Relaxed surfaces of CdSnP2 (I-42d)

Miller indices refer to the conventional cell with roughly a = 5.9 Å, c = 11.6 Å. A slab's termination, or an adsorbate's site, needn't be the most stable one. Unless it was free, the lattice is the bulk crystal's, which may come from another functional.

A (001) slab with O added as an adsorbate (Cd8OP16Sn8), relaxed in r2SCAN+rVV10 with the first 22 atoms held:
33
Lattice="5.9086 0 0 0 11.8172 0 0 0 25.9332" pbc="T T F"
P 3.796 2.236 5.883
P 2.113 3.673 5.883
Sn 0 8.863 7.145
Sn 0 2.954 7.309
Cd 3.325 0.479 7.616
Cd 2.584 5.429 7.616
P 1.385 7.384 8.717
P 4.524 10.342 8.717
P 1.334 1.432 8.881
P 4.574 4.476 8.881
Cd 2.954 8.863 10.137
Cd 2.954 2.954 10.243
Sn 0.002 5.985 10.327
Sn 5.906 11.741 10.327
P 4.431 1.409 11.717
P 1.477 4.5 11.717
P 4.431 7.472 11.717
P 1.477 10.254 11.717
Sn 2.952 5.985 13.107
Sn 2.957 11.741 13.107
Cd 0 2.954 13.19
Cd 0 8.863 13.296
P 4.278 4.393 14.492
P 1.546 1.426 14.592
P 4.306 10.313 14.711
P 1.596 7.374 14.773
Cd 5.443 0.504 15.82
Cd 0.23 5.5 15.794
Sn 2.516 3.332 16.044
Sn 2.218 9.516 15.992
P 4.223 2.008 17.471
O 5.423 4.795 17.82
P 5.811 3.318 17.994

A (001) slab with O added as an adsorbate (Cd8OP16Sn8), relaxed in r2SCAN+rVV10 with the first 22 atoms held:
33
Lattice="5.9086 0 0 0 11.8172 0 0 0 25.9332" pbc="T T F"
P 3.796 2.236 5.883
P 2.113 3.673 5.883
Sn 0 8.863 7.145
Sn 0 2.954 7.309
Cd 3.325 0.479 7.616
Cd 2.584 5.429 7.616
P 1.385 7.384 8.717
P 4.524 10.342 8.717
P 1.334 1.432 8.881
P 4.574 4.476 8.881
Cd 2.954 8.863 10.137
Cd 2.954 2.954 10.243
Sn 0.002 5.985 10.327
Sn 5.906 11.741 10.327
P 4.431 1.409 11.717
P 1.477 4.5 11.717
P 4.431 7.472 11.717
P 1.477 10.254 11.717
Sn 2.952 5.985 13.107
Sn 2.957 11.741 13.107
Cd 0 2.954 13.19
Cd 0 8.863 13.296
P 4.3 4.467 14.548
P 1.694 1.5 14.556
P 1.635 7.461 14.699
P 4.365 10.401 14.76
Cd 5.642 0.538 15.811
Cd 0.171 5.734 15.843
Sn 3.759 8.242 15.936
Sn 2.951 3.024 16.216
P 0.619 3.86 17.521
P 4.998 2.195 17.577
O 1.063 4.131 18.92

A (001) slab with O added as an adsorbate (Cd8OP16Sn8), relaxed in r2SCAN+rVV10 with the first 22 atoms held:
33
Lattice="5.9086 0 0 0 11.8172 0 0 0 25.9332" pbc="T T F"
P 3.796 2.236 5.883
P 2.113 3.673 5.883
Sn 0 8.863 7.145
Sn 0 2.954 7.309
Cd 3.325 0.479 7.616
Cd 2.584 5.429 7.616
P 1.385 7.384 8.717
P 4.524 10.342 8.717
P 1.334 1.432 8.881
P 4.574 4.476 8.881
Cd 2.954 8.863 10.137
Cd 2.954 2.954 10.243
Sn 0.002 5.985 10.327
Sn 5.906 11.741 10.327
P 4.431 1.409 11.717
P 1.477 4.5 11.717
P 4.431 7.472 11.717
P 1.477 10.254 11.717
Sn 2.952 5.985 13.107
Sn 2.957 11.741 13.107
Cd 0 2.954 13.19
Cd 0 8.863 13.296
P 1.591 1.43 14.543
P 4.283 4.439 14.565
P 1.572 7.4 14.73
P 4.256 10.272 14.697
Cd 0.288 5.531 15.743
Cd 0.161 11.622 15.908
Sn 3.323 2.579 15.961
Sn 2.381 9.389 16.249
P 5.173 1.796 17.443
P 0.506 3.565 17.44
O 2.038 3.162 17.467

A (001) slab with O added as an adsorbate (Cd8OP16Sn8), relaxed in r2SCAN+rVV10 with the first 22 atoms held:
33
Lattice="5.9086 0 0 0 11.8172 0 0 0 25.9332" pbc="T T F"
P 3.796 2.236 5.883
P 2.113 3.673 5.883
Sn 0 8.863 7.145
Sn 0 2.954 7.309
Cd 3.325 0.479 7.616
Cd 2.584 5.429 7.616
P 1.385 7.384 8.717
P 4.524 10.342 8.717
P 1.334 1.432 8.881
P 4.574 4.476 8.881
Cd 2.954 8.863 10.137
Cd 2.954 2.954 10.243
Sn 0.002 5.985 10.327
Sn 5.906 11.741 10.327
P 4.431 1.409 11.717
P 1.477 4.5 11.717
P 4.431 7.472 11.717
P 1.477 10.254 11.717
Sn 2.952 5.985 13.107
Sn 2.957 11.741 13.107
Cd 0 2.954 13.19
Cd 0 8.863 13.296
P 1.595 1.408 14.54
P 4.267 4.41 14.571
P 4.295 10.302 14.674
O 1.177 8.416 15.069
P 2.028 7.012 15.272
Cd 5.538 0.387 15.777
Cd 0.347 5.192 15.908
Sn 2.954 2.84 16.174
Sn 2.659 9.314 16.413
P 5.055 2.054 17.589
P 0.826 3.462 17.659

A (001) slab with O added as an adsorbate (Cd8OP16Sn8), relaxed in r2SCAN+rVV10 with the first 22 atoms held:
33
Lattice="5.9086 0 0 0 11.8172 0 0 0 25.9332" pbc="T T F"
P 3.796 2.236 5.883
P 2.113 3.673 5.883
Sn 0 8.863 7.145
Sn 0 2.954 7.309
Cd 3.325 0.479 7.616
Cd 2.584 5.429 7.616
P 1.385 7.384 8.717
P 4.524 10.342 8.717
P 1.334 1.432 8.881
P 4.574 4.476 8.881
Cd 2.954 8.863 10.137
Cd 2.954 2.954 10.243
Sn 0.002 5.985 10.327
Sn 5.906 11.741 10.327
P 4.431 1.409 11.717
P 1.477 4.5 11.717
P 4.431 7.472 11.717
P 1.477 10.254 11.717
Sn 2.952 5.985 13.107
Sn 2.957 11.741 13.107
Cd 0 2.954 13.19
Cd 0 8.863 13.296
P 4.303 4.459 14.525
P 1.638 1.471 14.55
P 1.539 7.358 14.669
P 4.377 10.374 14.681
Cd 5.614 0.426 15.768
Cd 5.721 6 16.011
Sn 2.896 3.047 16.092
Sn 3.111 8.691 16.206
O 4.602 7.618 16.767
P 0.633 3.835 17.273
P 5.087 2.295 17.417

A (001) slab with S added as an adsorbate (Cd8P16SSn8), relaxed in r2SCAN+rVV10 with the first 22 atoms held:
33
Lattice="5.9086 0 0 0 11.8172 0 0 0 25.9332" pbc="T T F"
P 3.796 2.236 5.883
P 2.113 3.673 5.883
Sn 0 8.863 7.145
Sn 0 2.954 7.309
Cd 3.325 0.479 7.616
Cd 2.584 5.429 7.616
P 1.385 7.384 8.717
P 4.524 10.342 8.717
P 1.334 1.432 8.881
P 4.574 4.476 8.881
Cd 2.954 8.863 10.137
Cd 2.954 2.954 10.243
Sn 0.002 5.985 10.327
Sn 5.906 11.741 10.327
P 4.431 1.409 11.717
P 1.477 4.5 11.717
P 4.431 7.472 11.717
P 1.477 10.254 11.717
Sn 2.952 5.985 13.107
Sn 2.957 11.741 13.107
Cd 0 2.954 13.19
Cd 0 8.863 13.296
P 4.305 4.487 14.538
P 4.375 10.374 14.639
P 1.589 7.449 14.691
P 1.708 1.323 14.793
Cd 0.358 5.552 15.793
Cd 5.034 0.454 16.164
Sn 2.922 3.144 16.199
Sn 2.779 9.229 16.289
S 1.658 11.673 16.38
P 0.747 3.799 17.57
P 4.939 2.444 17.684

A (001) slab with S added as an adsorbate (Cd8P16SSn8), relaxed in r2SCAN+rVV10 with the first 22 atoms held:
33
Lattice="5.9086 0 0 0 11.8172 0 0 0 25.9332" pbc="T T F"
P 3.796 2.236 5.883
P 2.113 3.673 5.883
Sn 0 8.863 7.145
Sn 0 2.954 7.309
Cd 3.325 0.479 7.616
Cd 2.584 5.429 7.616
P 1.385 7.384 8.717
P 4.524 10.342 8.717
P 1.334 1.432 8.881
P 4.574 4.476 8.881
Cd 2.954 8.863 10.137
Cd 2.954 2.954 10.243
Sn 0.002 5.985 10.327
Sn 5.906 11.741 10.327
P 4.431 1.409 11.717
P 1.477 4.5 11.717
P 4.431 7.472 11.717
P 1.477 10.254 11.717
Sn 2.952 5.985 13.107
Sn 2.957 11.741 13.107
Cd 0 2.954 13.19
Cd 0 8.863 13.296
P 1.762 1.593 14.47
P 4.372 4.53 14.545
P 1.636 7.423 14.691
P 4.34 10.583 14.937
Cd 0.447 5.485 15.824
Cd 5.88 0.578 15.871
Sn 3.102 2.999 16.15
Sn 3.725 8.066 16.078
S 2.944 10.42 16.526
P 5.217 2.292 17.595
P 0.97 3.737 17.554

A (001) slab with S added as an adsorbate (Cd8P16SSn8), relaxed in r2SCAN+rVV10 with the first 22 atoms held:
33
Lattice="5.9086 0 0 0 11.8172 0 0 0 25.9332" pbc="T T F"
P 3.796 2.236 5.883
P 2.113 3.673 5.883
Sn 0 8.863 7.145
Sn 0 2.954 7.309
Cd 3.325 0.479 7.616
Cd 2.584 5.429 7.616
P 1.385 7.384 8.717
P 4.524 10.342 8.717
P 1.334 1.432 8.881
P 4.574 4.476 8.881
Cd 2.954 8.863 10.137
Cd 2.954 2.954 10.243
Sn 0.002 5.985 10.327
Sn 5.906 11.741 10.327
P 4.431 1.409 11.717
P 1.477 4.5 11.717
P 4.431 7.472 11.717
P 1.477 10.254 11.717
Sn 2.952 5.985 13.107
Sn 2.957 11.741 13.107
Cd 0 2.954 13.19
Cd 0 8.863 13.296
P 4.326 4.498 14.529
P 1.634 1.456 14.552
P 1.48 7.308 14.713
P 4.444 10.454 14.72
Sn 3.353 8.51 15.811
Cd 5.6 0.586 15.933
Sn 2.916 3.048 16.117
Cd 5.879 5.696 16.202
S 4.668 7.627 17.479
P 5.022 2.339 17.602
P 0.815 3.729 17.582

A (001) slab with S added as an adsorbate (Cd8P16SSn8), relaxed in r2SCAN+rVV10 with the first 22 atoms held:
33
Lattice="5.9086 0 0 0 11.8172 0 0 0 25.9332" pbc="T T F"
P 3.796 2.236 5.883
P 2.113 3.673 5.883
Sn 0 8.863 7.145
Sn 0 2.954 7.309
Cd 3.325 0.479 7.616
Cd 2.584 5.429 7.616
P 1.385 7.384 8.717
P 4.524 10.342 8.717
P 1.334 1.432 8.881
P 4.574 4.476 8.881
Cd 2.954 8.863 10.137
Cd 2.954 2.954 10.243
Sn 0.002 5.985 10.327
Sn 5.906 11.741 10.327
P 4.431 1.409 11.717
P 1.477 4.5 11.717
P 4.431 7.472 11.717
P 1.477 10.254 11.717
Sn 2.952 5.985 13.107
Sn 2.957 11.741 13.107
Cd 0 2.954 13.19
Cd 0 8.863 13.296
P 4.341 4.48 14.544
P 1.649 1.488 14.562
P 1.616 7.435 14.69
P 4.335 10.367 14.738
Cd 5.611 0.471 15.789
Cd 0.021 5.893 15.927
Sn 3.648 8.288 16.018
Sn 2.782 3.169 16.135
P 4.736 2.096 17.49
P 0.587 3.26 17.908
S 0.142 5.235 18.304

A (001) slab with S added as an adsorbate (Cd8P16SSn8), relaxed in r2SCAN+rVV10 with the first 22 atoms held:
33
Lattice="5.9086 0 0 0 11.8172 0 0 0 25.9332" pbc="T T F"
P 3.796 2.236 5.883
P 2.113 3.673 5.883
Sn 0 8.863 7.145
Sn 0 2.954 7.309
Cd 3.325 0.479 7.616
Cd 2.584 5.429 7.616
P 1.385 7.384 8.717
P 4.524 10.342 8.717
P 1.334 1.432 8.881
P 4.574 4.476 8.881
Cd 2.954 8.863 10.137
Cd 2.954 2.954 10.243
Sn 0.002 5.985 10.327
Sn 5.906 11.741 10.327
P 4.431 1.409 11.717
P 1.477 4.5 11.717
P 4.431 7.472 11.717
P 1.477 10.254 11.717
Sn 2.952 5.985 13.107
Sn 2.957 11.741 13.107
Cd 0 2.954 13.19
Cd 0 8.863 13.296
P 1.681 1.489 14.556
P 4.308 4.479 14.55
P 1.641 7.465 14.7
P 4.367 10.402 14.76
Cd 5.626 0.541 15.832
Cd 0.227 5.693 15.822
Sn 3.762 8.247 15.95
Sn 2.987 2.994 16.19
P 0.71 3.833 17.484
P 5.031 2.221 17.607
S 1.292 4.228 19.313
